Relaxed structures: Pnma MoO3(100) on P-4m2 Ga2AsP(100) [zincblende (110)]

3 cells of MoO3(100) on 2 of Ga2AsP(100), with [001] along [010]; the film is strained by +0.6% and +0.3% in the plane and −0.4% along its normal. The learned potential PET-MAD placed the film on the substrate, for up to three pairs of terminations. DFT then relaxed up to 6 Å on each side of the interface, with the rest of the substrate held and the rest of the film rigid, and the same atoms of each slab alone.

The strained slab of Pnma MoO3(100) alone (18 Mo and 54 O atoms), relaxed in r2SCAN+rVV10:
72
Lattice="3.9122 0 0 0 11.1223 0 0 0 33.6" pbc="T T F"
O 3.872 0.101 6.984
O 3.871 3.808 6.984
O 3.871 7.516 6.984
Mo 3.697 0.101 8.64
Mo 3.697 3.809 8.64
Mo 3.697 7.516 8.64
O 1.963 0.103 8.854
O 1.963 3.81 8.853
O 1.963 7.518 8.854
O 0.08 1.957 9.164
O 0.08 5.664 9.164
O 0.08 9.371 9.164
O 0.096 0.101 10.987
O 0.096 3.809 10.987
O 0.096 7.516 10.987
O 2.123 1.955 11.291
O 2.122 5.662 11.291
O 2.122 9.37 11.291
Mo 0.393 1.954 11.506
Mo 0.393 5.662 11.506
Mo 0.393 9.369 11.506
O 0.219 1.956 13.167
O 0.219 5.663 13.167
O 0.219 9.37 13.167
O 2.167 0.099 13.763
O 2.167 3.806 13.763
O 2.167 7.514 13.763
Mo 2.337 0.112 15.429
Mo 2.337 3.819 15.429
Mo 2.337 7.527 15.429
O 0.153 0.159 15.651
O 0.153 3.867 15.651
O 0.153 7.574 15.651
O 2.04 1.983 15.95
O 2.04 5.69 15.95
O 2.04 9.398 15.95
O 2.038 0.125 17.768
O 2.038 3.833 17.768
O 2.038 7.54 17.768
O 0.011 1.956 18.072
O 0.011 5.663 18.072
O 0.011 9.371 18.072
Mo 1.74 1.987 18.29
Mo 1.74 5.694 18.29
Mo 1.74 9.402 18.29
O 1.91 1.995 19.956
O 1.91 5.702 19.956
O 1.91 9.409 19.956
O 3.86 0.14 20.543
O 3.86 3.847 20.543
O 3.86 7.555 20.543
Mo 3.696 0.14 22.207
Mo 3.696 3.847 22.207
Mo 3.696 7.554 22.207
O 1.967 0.137 22.432
O 1.967 3.845 22.432
O 1.967 7.552 22.432
O 0.075 1.991 22.725
O 0.075 5.699 22.725
O 0.075 9.406 22.725
O 0.074 0.137 24.555
O 0.074 3.845 24.555
O 0.074 7.552 24.555
O 2.101 1.99 24.876
O 2.101 5.698 24.876
O 2.101 9.405 24.876
Mo 0.366 1.987 25.086
Mo 0.366 5.695 25.086
Mo 0.366 9.402 25.086
O 0.188 1.99 26.742
O 0.188 5.697 26.742
O 0.188 9.405 26.742

The interface (12 As, 24 Ga, 18 Mo, 54 O and 12 P atoms), relaxed in r2SCAN+rVV10:
120
Lattice="3.9122 0 0 0 11.1223 0 0 0 57.6" pbc="T T F"
P 1.956 2.947 7.245
P 1.956 8.508 7.245
Ga 3.911 1.808 7.786
Ga 3.911 7.369 7.786
Ga 1.962 4.116 9.313
Ga 1.962 9.678 9.313
As 0.005 5.553 9.356
As 0.005 11.114 9.356
Ga 0.002 1.444 11.327
P 1.958 2.796 11.313
Ga 0.002 7.005 11.327
P 1.958 8.357 11.313
As 0 0 13.274
Ga 1.956 4.122 13.274
As 0 5.561 13.274
Ga 1.956 9.683 13.274
Ga 0 1.439 15.23
P 1.956 2.781 15.23
Ga 0 7 15.23
P 1.956 8.342 15.23
As 0 0 17.186
Ga 1.956 4.122 17.186
As 0 5.561 17.186
Ga 1.956 9.683 17.186
Ga 0 1.439 19.142
P 1.956 2.781 19.142
Ga 0 7 19.142
P 1.956 8.342 19.142
As 0 0 21.099
Ga 1.956 4.122 21.099
As 0 5.561 21.099
Ga 1.956 9.683 21.099
Ga 0 1.439 23.055
P 1.956 2.781 23.055
Ga 0 7 23.055
P 1.956 8.342 23.055
Ga 1.957 4.191 24.972
As 0.001 5.626 25.049
As 0 11.071 24.984
Ga 1.956 9.62 25.057
P 1.957 2.732 26.798
Ga 0.002 1.416 26.924
P 1.957 8.336 27.087
Ga 0.001 6.953 27.154
Ga 1.957 10.147 28.649
Ga 1.953 4.066 28.721
As 3.906 5.4 29.041
As 0 0.371 29.056
O 1.976 2.968 30.426
O 1.989 9.723 30.643
O 1.961 6.801 30.66
Mo 1.81 2.807 32.156
O 0.061 2.803 32.291
Mo 1.798 6.524 32.306
Mo 1.829 10.16 32.301
O 0.062 10.212 32.428
O 0.035 6.467 32.483
O 2.046 0.954 32.596
O 2.046 4.623 32.743
O 2.031 8.335 32.93
O 2.08 2.768 34.481
O 2.097 10.238 34.529
O 2.106 6.476 34.617
O 0.185 0.953 34.873
O 0.186 4.593 34.887
O 0.206 8.37 34.921
Mo 2.36 0.952 35.096
Mo 2.361 4.623 35.097
Mo 2.389 8.345 35.102
O 2.194 0.938 36.76
O 2.194 4.645 36.76
O 2.194 8.352 36.76
O 0.23 2.788 37.356
O 0.23 6.495 37.356
O 0.23 10.203 37.356
Mo 0.399 2.801 39.022
Mo 0.399 6.508 39.022
Mo 0.399 10.216 39.022
O 2.128 2.849 39.243
O 2.128 6.556 39.243
O 2.128 10.264 39.243
O 0.103 0.965 39.542
O 0.103 4.672 39.542
O 0.103 8.38 39.542
O 0.1 2.814 41.361
O 0.1 6.522 41.361
O 0.1 10.229 41.361
O 1.985 0.938 41.664
O 1.985 4.645 41.664
O 1.985 8.353 41.664
Mo 3.714 0.969 41.883
Mo 3.714 4.676 41.883
Mo 3.714 8.383 41.883
O 3.885 0.976 43.548
O 3.885 4.684 43.548
O 3.885 8.391 43.548
O 1.923 2.829 44.136
O 1.923 6.537 44.136
O 1.923 10.244 44.136
Mo 1.758 2.829 45.8
Mo 1.758 6.536 45.8
Mo 1.758 10.244 45.8
O 0.029 2.827 46.025
O 0.029 6.534 46.025
O 0.029 10.242 46.025
O 2.05 0.973 46.318
O 2.05 4.681 46.318
O 2.05 8.388 46.318
O 2.048 2.826 48.148
O 2.048 6.534 48.148
O 2.048 10.241 48.148
O 0.164 0.972 48.469
O 0.164 4.68 48.469
O 0.164 8.387 48.469
Mo 2.341 0.969 48.679
Mo 2.341 4.676 48.679
Mo 2.341 8.384 48.679
O 2.163 0.972 50.335
O 2.163 4.679 50.335
O 2.163 8.387 50.335
